Relaxed structures from a DFT study of these cases:
- the reaction Mg(acac)* + Cl* + Hacac(g) → Mg(acac)2* + HCl(g) at a top Mg atom (originally bonded to 5 Cl) on MgCl2(10-14)
- the reaction Mg(acac)2* → Mg vacancy + Mg(acac)2(g) at a top Mg atom (originally bonded to 5 Cl) on MgCl2(10-14)
- the reaction Mg* + 2 Cl* → Mg vacancy + MgCl2(g) at a top Mg atom (originally bonded to 5 Cl) on MgCl2(10-14)
- the reaction Mg* + 2 Cl* + 2 Hacac(g) → Mg vacancy + Mg(acac)2(g) + 2 HCl(g) at a top Mg atom (originally bonded to 5 Cl) on MgCl2(10-14)
- the etch reaction MgCl2(s) + 2 Hacac(g) → Mg(acac)2(g) + 2 HCl(g) of bulk MgCl2 (R-3m)
- a top Mg atom (originally bonded to 5 Cl) carrying 1 acac (the surface has 1 Cl fewer) on MgCl2(10-14)
- a top Mg atom (originally bonded to 5 Cl) carrying 2 acac (the surface has 2 Cl fewer) on MgCl2(10-14)

They can include metastable forms and reference structures, such as a clean host or a free molecule. Learned potentials proposed many of the starting structures, and made any amorphous part.

A slab (C10Cl46H14Mg24O4), relaxed in r2SCAN+rVV10 with the first 18 atoms held:
98
Lattice="13.0282 0 0 -5.1109 11.9838 0 0 0 27.5" pbc="T T F"
Cl 9.892 1.832 6.002
Cl 6.869 3.83 6.003
Cl 3.846 5.826 6.003
Cl 0.823 7.823 6.002
Cl -2.2 9.82 6
Cl 7.805 11.818 6
Cl 5.068 1.102 6.438
Cl 2.045 3.099 6.439
Cl -0.978 5.096 6.438
Cl 9.027 7.093 6.437
Cl 6.004 9.091 6.437
Cl 2.981 11.088 6.437
Mg 7.574 1.609 6.532
Mg 4.551 3.606 6.533
Mg 1.528 5.603 6.533
Mg -1.496 7.6 6.531
Mg 8.51 9.597 6.531
Mg 5.486 11.595 6.531
Mg 4.949 0.93 8.925
Mg 1.936 2.918 8.924
Mg -1.085 4.932 8.915
Cl 1.391 5.378 8.949
Mg 8.916 6.934 8.915
Cl -1.642 7.391 8.947
Cl 3.442 8.5 8.942
Mg 5.899 8.934 8.92
Mg 2.876 10.932 8.917
Cl 2.498 0.5 9.013
Cl 7.431 1.388 8.964
Cl -0.523 2.504 8.997
Cl 4.416 3.378 8.956
Cl 9.491 4.512 8.982
Cl 6.465 6.505 8.985
Cl 8.359 9.391 8.958
Cl 0.421 10.491 8.951
Cl 5.343 11.385 8.966
Cl 4.912 0.812 11.448
Cl 1.911 2.853 11.421
Cl -1.12 4.9 11.41
Cl 3.946 5.921 11.42
Cl 8.853 6.867 11.423
Cl 0.89 7.905 11.391
Mg 3.358 8.369 11.432
Cl 5.801 8.832 11.441
Cl -2.13 9.945 11.434
Mg 0.332 10.365 11.447
Cl 2.792 10.797 11.437
Mg -0.575 2.432 11.509
Cl 6.994 3.945 11.49
Mg 9.471 4.452 11.498
Mg 6.417 6.415 11.506
Mg 2.408 0.422 11.565
Cl 12.977 0.008 11.678
Cl 9.992 2.058 11.665
Mg 3.849 5.685 13.829
Mg 0.717 7.629 13.798
Mg -2.328 9.747 13.847
Cl -0.494 2.512 13.921
Mg 7.028 3.62 13.885
Cl 3.213 8.192 13.912
Cl 0.262 10.136 13.93
Cl 2.496 0.242 14.028
Cl 9.309 4.515 14.003
Cl 6.268 6.29 13.976
O 10.541 0.116 14.27
Mg 10.1 2.121 14.282
Cl 8.375 9.608 14.305
Mg 7.606 11.969 14.265
O 8.027 1.857 14.409
Cl 4.681 3.473 14.39
Cl 1.536 5.456 14.423
Cl -1.597 7.506 14.409
H 5.708 9.524 14.814
H 5.537 0.932 14.903
C 4.672 11.376 15.011
C 7.658 0.813 15.097
C 3.339 11.681 15.353
C 5.275 10.146 15.599
C 6.291 0.856 15.691
H 2.858 10.929 15.96
O 12.702 0.384 16.152
O 10.397 2.231 16.196
H 4.559 9.56 16.167
H 6.193 1.75 16.313
H 6.095 10.457 16.253
H 0.965 11.961 16.291
H 2.161 1.148 16.896
H 10.602 4.806 16.949
C 0.05 1.172 17.07
C 11.11 2.754 17.101
C -0.683 2.264 17.557
C 1.411 0.906 17.656
C 10.579 4.023 17.713
H -3.602 11.825 17.874
H 9.533 3.882 17.991
H -0.215 2.829 18.352
H 1.613 1.492 18.551
H 11.151 4.355 18.576

A slab (C10Cl46H14Mg24O4), relaxed in r2SCAN+rVV10 with the first 18 atoms held:
98
Lattice="13.0282 0 0 -5.1109 11.9838 0 0 0 27.5" pbc="T T F"
Cl 9.892 1.832 6.002
Cl 6.869 3.83 6.003
Cl 3.846 5.826 6.003
Cl 0.823 7.823 6.002
Cl -2.2 9.82 6
Cl 7.805 11.818 6
Cl 5.068 1.102 6.438
Cl 2.045 3.099 6.439
Cl -0.978 5.096 6.438
Cl 9.027 7.093 6.437
Cl 6.004 9.091 6.437
Cl 2.981 11.088 6.437
Mg 7.574 1.609 6.532
Mg 4.551 3.606 6.533
Mg 1.528 5.603 6.533
Mg -1.496 7.6 6.531
Mg 8.51 9.597 6.531
Mg 5.486 11.595 6.531
Mg 4.965 0.946 8.917
Mg 1.943 2.938 8.911
Mg -1.091 4.934 8.918
Cl 1.393 5.386 8.946
Mg 8.911 6.922 8.933
Cl -1.644 7.387 8.946
Mg 5.895 8.919 8.925
Cl 0.417 10.493 8.916
Mg 2.877 10.929 8.914
Cl 2.506 0.515 8.962
Cl 7.44 1.395 8.967
Cl -0.524 2.514 9.007
Cl 4.428 3.391 8.957
Cl 6.47 6.494 9.03
Cl 3.441 8.498 8.956
Cl 8.354 9.387 8.951
Cl 5.34 11.384 8.964
Cl 9.491 4.497 9.061
Cl 4.908 0.805 11.418
Cl 1.935 2.86 11.402
Cl -1.083 4.904 11.416
Cl 8.878 6.916 11.438
Cl 0.885 7.905 11.384
Cl 5.804 8.858 11.443
Cl -2.177 9.955 11.385
Mg 0.308 10.354 11.39
Cl 2.767 10.801 11.429
Cl 12.979 0.019 11.518
Mg 2.447 0.44 11.476
Mg -0.543 2.49 11.522
Cl 3.963 5.947 11.473
Mg 3.363 8.376 11.46
Mg 9.483 4.469 11.605
Mg 6.447 6.418 11.575
Cl 10.059 2.017 11.843
Cl 7.065 4.012 11.769
Mg 0.705 7.636 13.794
Mg -2.343 9.729 13.797
Mg 12.863 0.002 13.941
Mg 3.876 5.677 13.889
Cl 3.172 8.263 13.941
Cl 0.15 10.146 13.857
Cl 2.414 0.266 13.962
Cl -0.334 2.469 13.973
Cl 9.602 4.639 14.027
Cl 6.257 6.478 14.046
Mg 10.176 2.204 14.41
Cl 4.715 3.523 14.408
Mg 7.175 4.027 14.372
Cl 1.536 5.488 14.435
Cl -1.61 7.529 14.422
Cl 8.366 9.687 14.394
O 8.075 2.177 14.675
O 10.989 0.201 14.776
H 3.297 11.645 14.755
H 1.562 11.767 14.819
H 5.507 9.7 14.854
C 2.47 11.961 15.391
C 7.604 1.44 15.645
C 5.501 10.076 15.873
C 5.582 11.571 15.899
O 10.475 2.486 16.339
O 7.214 4.262 16.338
H 2.43 11.366 16.301
H 6.343 9.63 16.406
H 4.586 9.747 16.37
C 7.109 1.95 16.832
C 10.458 0.247 17.091
C 7.011 3.327 17.152
C 10.443 1.654 17.276
H 6.798 1.236 17.583
H 5.169 11.61 17.959
C 6.605 3.718 18.545
H 5.565 4.053 18.517
C 10.385 2.206 18.67
H 9.567 2.924 18.735
H 11.308 2.76 18.856
H 7.207 4.568 18.867
H 6.689 2.9 19.258
H 10.269 1.436 19.43

A slab (C10Cl46H14Mg24O4), relaxed in r2SCAN+rVV10 with the first 18 atoms held:
98
Lattice="13.0282 0 0 -5.1109 11.9838 0 0 0 27.5" pbc="T T F"
Cl 9.892 1.832 6.002
Cl 6.869 3.83 6.003
Cl 3.846 5.826 6.003
Cl 0.823 7.823 6.002
Cl -2.2 9.82 6
Cl 7.805 11.818 6
Cl 5.068 1.102 6.438
Cl 2.045 3.099 6.439
Cl -0.978 5.096 6.438
Cl 9.027 7.093 6.437
Cl 6.004 9.091 6.437
Cl 2.981 11.088 6.437
Mg 7.574 1.609 6.532
Mg 4.551 3.606 6.533
Mg 1.528 5.603 6.533
Mg -1.496 7.6 6.531
Mg 8.51 9.597 6.531
Mg 5.486 11.595 6.531
Mg 4.961 0.945 8.919
Mg 1.934 2.928 8.922
Mg -1.092 4.926 8.926
Mg 8.913 6.926 8.925
Cl -1.64 7.382 8.949
Cl 3.445 8.501 8.946
Mg 5.9 8.922 8.921
Cl 0.419 10.496 8.92
Mg 2.877 10.929 8.898
Cl 2.502 0.51 8.98
Cl 7.438 1.396 8.965
Cl -0.53 2.502 9.017
Cl 4.416 3.387 8.96
Cl 9.491 4.501 9.044
Cl 1.387 5.378 8.953
Cl 6.47 6.499 9.008
Cl 8.36 9.391 8.95
Cl 5.343 11.385 8.962
Cl 4.909 0.813 11.428
Cl 1.907 2.84 11.428
Cl -1.1 4.884 11.433
Cl 3.95 5.963 11.429
Cl 8.868 6.922 11.423
Cl 0.901 7.925 11.409
Mg 3.377 8.385 11.449
Cl 5.815 8.85 11.437
Cl -2.131 9.949 11.387
Mg 0.327 10.37 11.404
Cl 2.787 10.809 11.401
Mg 2.444 0.426 11.503
Mg -0.563 2.449 11.54
Mg 9.461 4.492 11.58
Mg 6.435 6.415 11.552
Cl 7.874 11.967 11.557
Cl 7.045 4.016 11.689
Cl 10.02 2.038 11.812
Mg 3.841 5.652 13.832
Mg 0.78 7.685 13.827
Mg -2.253 9.676 13.794
Cl 3.231 8.277 13.94
Cl 0.2 10.2 13.898
Cl 2.413 0.213 14.011
Cl -0.46 2.361 13.992
Cl 9.482 4.71 14.036
Cl 6.218 6.395 14.048
H 2.412 11.566 13.964
Mg 7.842 11.81 14.007
Cl 4.582 3.438 14.168
Cl 8.463 9.471 14.216
Mg 10.081 2.368 14.341
Mg 7.027 3.939 14.283
O 8.02 2.146 14.438
Cl 1.533 5.499 14.428
Cl -1.509 7.502 14.458
H 3.947 11.77 14.757
C 2.869 11.825 14.918
O 6.253 11.809 15.134
C 7.586 1.232 15.263
H 5.597 9.316 15.555
H 2.579 11.095 15.669
O 10.271 2.206 16.247
O 6.891 3.885 16.261
C 5.86 11.308 16.255
C 6.85 1.518 16.397
C 5.979 9.826 16.442
H 7.028 9.537 16.527
C 6.599 2.829 16.879
H 6.535 0.685 17.01
C 10.435 0.087 17.289
C 10.186 1.475 17.268
H 5.442 9.484 17.325
H 4.89 3.248 18.043
C 5.937 2.986 18.218
H 5.088 11.548 18.205
H 9.035 2.909 18.347
C 9.801 2.16 18.549
H 5.973 2.081 18.82
H 6.393 3.819 18.753
H 10.677 2.693 18.929
H 9.463 1.464 19.314

A slab (C10Cl46H14Mg24O4), relaxed in r2SCAN+rVV10 with the first 18 atoms held:
98
Lattice="13.0282 0 0 -5.1109 11.9838 0 0 0 27.5" pbc="T T F"
Cl 9.892 1.832 6.002
Cl 6.869 3.83 6.003
Cl 3.846 5.826 6.003
Cl 0.823 7.823 6.002
Cl -2.2 9.82 6
Cl 7.805 11.818 6
Cl 5.068 1.102 6.438
Cl 2.045 3.099 6.439
Cl -0.978 5.096 6.438
Cl 9.027 7.093 6.437
Cl 6.004 9.091 6.437
Cl 2.981 11.088 6.437
Mg 7.574 1.609 6.532
Mg 4.551 3.606 6.533
Mg 1.528 5.603 6.533
Mg -1.496 7.6 6.531
Mg 8.51 9.597 6.531
Mg 5.486 11.595 6.531
Mg 4.969 0.961 8.898
Mg 1.934 2.946 8.917
Mg -1.113 4.935 8.946
Mg 8.905 6.875 8.915
Mg 5.898 8.91 8.916
Mg 2.893 10.941 8.904
Cl 2.524 0.515 8.971
Cl 7.443 1.408 8.953
Cl -0.525 2.523 9.01
Cl 4.418 3.412 8.951
Cl 1.367 5.401 8.958
Cl 6.445 6.462 8.99
Cl -1.649 7.385 8.966
Cl 3.431 8.51 8.98
Cl 8.369 9.347 8.957
Cl 0.424 10.504 8.957
Cl 5.362 11.379 8.953
Cl 9.493 4.482 9.08
Cl 4.929 0.907 11.382
Cl 1.911 2.887 11.403
Cl 8.822 6.82 11.421
Cl 5.849 8.83 11.414
Mg 0.386 10.466 11.428
Cl 2.847 10.876 11.395
Cl -5.044 11.959 11.445
Mg 2.494 0.473 11.487
Mg -0.555 2.429 11.525
Cl -1.125 4.878 11.502
Cl 3.87 5.998 11.451
Mg 6.365 6.379 11.501
Mg 3.401 8.461 11.495
Cl 10 1.988 11.606
Cl 0.901 8.019 11.625
Cl -2.065 9.973 11.632
Mg 9.484 4.39 11.748
Cl 7.039 3.934 11.756
O 9.563 4.007 13.843
H -2.701 6.638 13.763
Mg 3.755 5.752 13.865
Cl 0.443 10.602 13.864
Mg 7.825 11.842 13.866
Cl 2.453 0.461 13.993
Cl -0.467 2.313 13.954
Cl 6.156 6.358 13.96
Cl 3.389 8.402 14.004
Mg 9.853 1.926 14.111
H 8.621 6.426 14.12
Mg 0.977 8.059 14.08
Mg -2.034 10.077 14.1
Cl 5.494 11.55 14.118
Mg 6.783 3.76 14.208
Cl 4.387 3.495 14.296
Cl 1.469 5.748 14.545
C 9.622 6.286 14.52
O 7.767 2.003 14.625
Cl 8.667 9.692 14.577
C 9.862 4.853 14.81
H 2.771 11.463 14.934
H 9.73 6.901 15.404
Cl -1.022 8.268 15.381
C 7.468 1.416 15.753
C 2.716 11.959 15.898
O 10.271 2.151 16.021
O 7.051 4.298 16.069
C 10.341 4.516 16.061
H 3.704 11.896 16.364
H 2.004 11.444 16.542
C 10.515 3.229 16.618
H 10.555 5.354 16.709
C 6.938 2.073 16.856
C 6.856 3.472 17.005
H 6.726 1.464 17.724
H -0.932 2.863 17.97
C 11.036 3.127 18.022
H 5.595 4.582 18.295
C 6.549 4.052 18.353
H 10.522 2.322 18.546
H 10.942 4.06 18.573
H 7.309 4.797 18.596
H 6.497 3.302 19.138

A molecule (C10H14MgO4), relaxed in r2SCAN+rVV10:
29
C10H14MgO4
Mg -0.004 0.002 -0.015
O 1.622 0.884 0.56
C 1.824 2.139 0.586
C 3.173 2.574 1.083
C 0.891 3.11 0.192
C -0.399 2.837 -0.289
C -1.296 3.978 -0.676
O -0.891 1.673 -0.431
H 3.298 3.655 1.078
H 3.945 2.114 0.463
H 3.316 2.195 2.097
H 1.188 4.146 0.264
H -1.586 3.862 -1.722
H -0.83 4.95 -0.532
H -2.214 3.922 -0.087
O 0.129 -1.343 -1.401
C -0.269 -2.548 -1.316
C -0.045 -3.399 -2.533
C -0.887 -3.111 -0.189
C -1.156 -2.427 1.007
C -1.83 -3.154 2.135
O -0.873 -1.206 1.225
H -0.536 -2.932 -3.388
H -0.412 -4.416 -2.412
H 1.023 -3.421 -2.757
H -1.179 -4.15 -0.246
H -2.026 -4.2 1.907
H -2.77 -2.65 2.369
H -1.205 -3.084 3.027
